Relaxed surfaces of Y12Ni6Cd (Im-3)

Miller indices refer to the conventional cell with roughly a = 9.7 Å. A slab's termination, or an adsorbate's site, needn't be the most stable one. Unless it was free, the lattice is the bulk crystal's, which may come from another functional.

A (110) slab (4 Cd, 24 Ni and 48 Y atoms), relaxed in RPBE:
76
Lattice="8.536 0 0 -2.8453 16.0957 0 0 0 29.2392" pbc="T T F"
Cd 0.142 0.096 7.932
Y 2.808 1.941 8.554
Ni 4.837 3.761 8.637
Y 5.645 10.064 8.553
Ni -0.515 11.366 8.623
Y 7.763 3.266 9.023
Y -0.022 14.267 9.004
Y 5.687 6.381 9.101
Y 2.22 11.291 9.097
Y 2.265 5.358 9.699
Y 0.142 8.416 9.692
Y 5.783 0.272 9.825
Y 5.054 13.422 9.831
Ni -0.734 5.522 10.412
Ni 2.074 13.537 10.452
Ni 2.069 3.033 10.949
Ni 6.364 8.923 10.896
Ni 3.521 0.975 11.012
Ni 4.868 11.024 10.951
Y 0.667 0.477 11.084
Y 3.512 8.512 11.082
Y 5.012 3.563 11.215
Y -0.683 11.57 11.194
Ni 0.882 6.662 11.73
Ni 3.632 14.64 11.894
Y -0.044 3.759 12.492
Y 6.389 6.739 12.545
Y 0.649 14.787 12.518
Y 2.772 11.799 12.569
Y 6.367 0.832 13.335
Y 2.881 5.741 13.307
Y 0.679 8.849 13.322
Y 5.746 13.771 13.357
Y 2.888 2.045 13.696
Y 5.737 10.087 13.67
Ni 0.711 0.487 13.761
Ni 3.545 8.549 13.766
Cd 5.703 4.043 14.619
Cd -0.012 12.053 14.621
Ni 2.146 7.547 15.473
Y 2.803 14.051 15.543
Ni 4.98 15.608 15.479
Y -0.047 6.008 15.57
Y -0.055 2.325 15.882
Y 5.011 7.247 15.917
Y 2.81 10.354 15.933
Y -0.676 15.264 15.904
Y 5.042 1.309 16.721
Y 2.919 4.296 16.671
Y -0.699 9.357 16.694
Y 5.734 12.337 16.747
Ni 2.058 1.456 17.346
Ni 4.808 9.433 17.509
Y 6.374 4.525 18.045
Y 0.679 12.533 18.025
Y 2.179 7.583 18.157
Ni 2.17 15.121 18.227
Y 5.024 15.619 18.156
Ni 0.823 5.072 18.288
Ni -0.673 7.172 18.343
Ni 3.622 13.063 18.29
Ni 3.617 2.559 18.787
Ni 6.425 10.574 18.827
Y 0.636 2.674 19.408
Y -0.092 15.823 19.414
Y 5.548 7.68 19.548
Y 3.425 10.738 19.541
Y 3.471 4.805 20.142
Y 0.003 9.715 20.139
Y 5.713 1.829 20.235
Y -2.072 12.83 20.216
Ni 6.206 4.73 20.617
Ni 0.853 12.335 20.603
Y 0.045 6.032 20.686
Y 2.883 14.154 20.686
Cd 5.549 16 21.307

A (110) slab with H2O added as an adsorbate (4 Cd, 2 H, 24 Ni, 1 O and 48 Y atoms), relaxed in RPBE with the first 39 atoms held:
79
Lattice="8.536 0 0 -2.8453 16.0957 0 0 0 29.2392" pbc="T T F"
Cd 0.142 0.096 6.682
Y 2.808 1.941 7.304
Y 5.645 10.064 7.303
Ni 4.837 3.761 7.387
Ni -0.515 11.366 7.373
Y 7.763 3.266 7.773
Y 2.22 11.291 7.847
Y -0.022 14.267 7.754
Y 5.687 6.381 7.851
Y 2.265 5.358 8.449
Y 0.142 8.416 8.442
Y 5.783 0.272 8.575
Y 5.054 13.422 8.581
Ni -0.734 5.522 9.162
Ni 2.074 13.537 9.202
Ni 6.364 8.923 9.646
Ni 2.069 3.033 9.699
Ni 4.868 11.024 9.701
Y 0.667 0.477 9.834
Ni 3.521 0.975 9.762
Y 3.512 8.512 9.832
Y -0.683 11.57 9.944
Y 5.012 3.563 9.965
Ni 0.882 6.662 10.48
Ni 3.632 14.64 10.644
Y -0.044 3.759 11.242
Y 6.389 6.739 11.295
Y 2.772 11.799 11.319
Y 0.649 14.787 11.268
Y 6.367 0.832 12.085
Y 2.881 5.741 12.057
Y 0.679 8.849 12.072
Y 5.746 13.771 12.107
Y 2.888 2.045 12.446
Y 5.737 10.087 12.42
Ni 0.711 0.487 12.511
Ni 3.545 8.549 12.516
Cd 5.703 4.043 13.369
Cd -0.012 12.053 13.371
Ni 2.144 7.547 14.226
Ni 4.981 15.602 14.23
Y -0.046 6.014 14.306
Y 2.803 14.047 14.296
Y -0.055 2.319 14.626
Y 5.006 7.256 14.666
Y 2.805 10.352 14.686
Y -0.678 15.259 14.656
Y 2.901 4.299 15.417
Y 5.043 1.299 15.47
Y -0.707 9.343 15.462
Y 5.735 12.335 15.496
Ni 2.068 1.455 16.087
Ni 4.807 9.439 16.264
Y 6.366 4.515 16.745
Y 0.679 12.531 16.782
Y 2.163 7.576 16.916
Y 5.025 15.614 16.906
Ni 0.789 5.08 17.033
Ni 2.165 15.111 16.975
Ni -0.68 7.137 17.093
Ni 3.636 13.054 17.059
Ni 3.634 2.563 17.517
Ni 6.42 10.585 17.585
Y 0.638 2.683 18.138
Y -0.089 15.835 18.17
Y 5.555 7.663 18.29
Y 3.421 10.727 18.306
Y 3.474 4.795 18.884
Y -0.009 9.712 18.897
Y 5.733 1.856 18.989
Y -2.075 12.847 18.965
Ni 6.199 4.75 19.305
Ni 0.86 12.332 19.358
Y 2.889 14.161 19.435
Y 0.05 5.994 19.557
Cd 5.552 16.059 20.069
H 7.728 4.421 21.68
O -0.03 5.002 21.857
H 0.705 4.365 21.97

A (110) slab with H2O added as an adsorbate (4 Cd, 2 H, 24 Ni, 1 O and 48 Y atoms), relaxed in RPBE with the first 39 atoms held:
79
Lattice="8.536 0 0 -2.8453 16.0957 0 0 0 29.2392" pbc="T T F"
Cd 0.142 0.096 6.682
Y 2.808 1.941 7.304
Y 5.645 10.064 7.303
Ni 4.837 3.761 7.387
Ni -0.515 11.366 7.373
Y 7.763 3.266 7.773
Y 2.22 11.291 7.847
Y -0.022 14.267 7.754
Y 5.687 6.381 7.851
Y 2.265 5.358 8.449
Y 0.142 8.416 8.442
Y 5.783 0.272 8.575
Y 5.054 13.422 8.581
Ni -0.734 5.522 9.162
Ni 2.074 13.537 9.202
Ni 6.364 8.923 9.646
Ni 2.069 3.033 9.699
Ni 4.868 11.024 9.701
Y 0.667 0.477 9.834
Ni 3.521 0.975 9.762
Y 3.512 8.512 9.832
Y -0.683 11.57 9.944
Y 5.012 3.563 9.965
Ni 0.882 6.662 10.48
Ni 3.632 14.64 10.644
Y -0.044 3.759 11.242
Y 6.389 6.739 11.295
Y 2.772 11.799 11.319
Y 0.649 14.787 11.268
Y 6.367 0.832 12.085
Y 2.881 5.741 12.057
Y 0.679 8.849 12.072
Y 5.746 13.771 12.107
Y 2.888 2.045 12.446
Y 5.737 10.087 12.42
Ni 0.711 0.487 12.511
Ni 3.545 8.549 12.516
Cd 5.703 4.043 13.369
Cd -0.012 12.053 13.371
Ni 2.145 7.544 14.218
Ni 4.98 15.612 14.23
Y -0.047 6.01 14.314
Y 2.806 14.051 14.288
Y -0.054 2.326 14.635
Y 5.006 7.242 14.663
Y 2.806 10.356 14.677
Y -0.675 15.263 14.654
Y 2.915 4.289 15.423
Y 5.05 1.305 15.472
Y -0.699 9.347 15.46
Y 5.738 12.329 15.5
Ni 2.075 1.456 16.086
Ni 4.823 9.441 16.231
Y 6.378 4.53 16.794
Y 0.678 12.533 16.771
Y 2.164 7.572 16.901
Y 5.028 15.611 16.906
Ni 0.782 5.063 17.018
Ni 3.622 13.064 17.031
Ni 2.169 15.116 16.972
Ni -0.672 7.193 17.158
Ni 3.635 2.55 17.537
Ni 6.427 10.564 17.589
Y 0.654 2.665 18.151
Y -0.084 15.822 18.17
Y 5.506 7.673 18.287
Y 3.43 10.726 18.273
Y 3.463 4.797 18.89
Y 0.022 9.715 18.922
Y 5.736 1.844 18.994
Y -2.068 12.826 18.971
Ni 6.182 4.774 19.367
Ni 0.846 12.339 19.352
Y 2.892 14.143 19.432
Y 0.047 6.026 19.473
Cd 5.554 15.997 20.063
H 1.849 8.042 20.458
O 0.93 8.04 20.888
H 1.06 8.23 21.84

A (110) slab with NH3 added as an adsorbate (4 Cd, 3 H, 1 N, 24 Ni and 48 Y atoms), relaxed in RPBE with the first 39 atoms held:
80
Lattice="8.536 0 0 -2.8453 16.0957 0 0 0 29.2392" pbc="T T F"
Cd 0.142 0.096 6.682
Y 2.808 1.941 7.304
Y 5.645 10.064 7.303
Ni 4.837 3.761 7.387
Ni -0.515 11.366 7.373
Y 7.763 3.266 7.773
Y 2.22 11.291 7.847
Y -0.022 14.267 7.754
Y 5.687 6.381 7.851
Y 2.265 5.358 8.449
Y 0.142 8.416 8.442
Y 5.783 0.272 8.575
Y 5.054 13.422 8.581
Ni -0.734 5.522 9.162
Ni 2.074 13.537 9.202
Ni 6.364 8.923 9.646
Ni 2.069 3.033 9.699
Ni 4.868 11.024 9.701
Y 0.667 0.477 9.834
Ni 3.521 0.975 9.762
Y 3.512 8.512 9.832
Y -0.683 11.57 9.944
Y 5.012 3.563 9.965
Ni 0.882 6.662 10.48
Ni 3.632 14.64 10.644
Y -0.044 3.759 11.242
Y 6.389 6.739 11.295
Y 2.772 11.799 11.319
Y 0.649 14.787 11.268
Y 6.367 0.832 12.085
Y 2.881 5.741 12.057
Y 0.679 8.849 12.072
Y 5.746 13.771 12.107
Y 2.888 2.045 12.446
Y 5.737 10.087 12.42
Ni 0.711 0.487 12.511
Ni 3.545 8.549 12.516
Cd 5.703 4.043 13.369
Cd -0.012 12.053 13.371
Ni 2.145 7.546 14.226
Ni 4.982 15.602 14.23
Y -0.047 6.01 14.3
Y 2.803 14.049 14.295
Y -0.054 2.321 14.632
Y 5.01 7.253 14.668
Y 2.807 10.351 14.687
Y -0.677 15.263 14.658
Y 2.903 4.299 15.419
Y 5.04 1.299 15.47
Y -0.705 9.344 15.455
Y 5.737 12.34 15.492
Ni 2.061 1.458 16.097
Ni 4.804 9.437 16.266
Y 6.364 4.512 16.751
Y 0.681 12.534 16.783
Y 2.169 7.576 16.914
Y 5.025 15.621 16.906
Ni 0.787 5.074 17.011
Ni 2.166 15.107 16.971
Ni -0.682 7.127 17.062
Ni 3.646 13.055 17.066
Ni 3.63 2.565 17.523
Ni 6.419 10.59 17.571
Y 0.634 2.695 18.157
Y -0.088 15.836 18.169
Y 5.567 7.662 18.289
Y 3.42 10.724 18.311
Y 3.485 4.799 18.884
Y -0.014 9.716 18.887
Y 5.731 1.849 18.986
Y -2.078 12.847 18.961
Ni 6.224 4.744 19.32
Ni 0.859 12.327 19.363
Y 2.885 14.158 19.436
Y 0.056 6.032 19.553
Cd 5.552 16.028 20.07
N 0.183 5.874 22.115
H 0.288 4.886 22.374
H -0.691 6.196 22.546
H 0.946 6.384 22.568
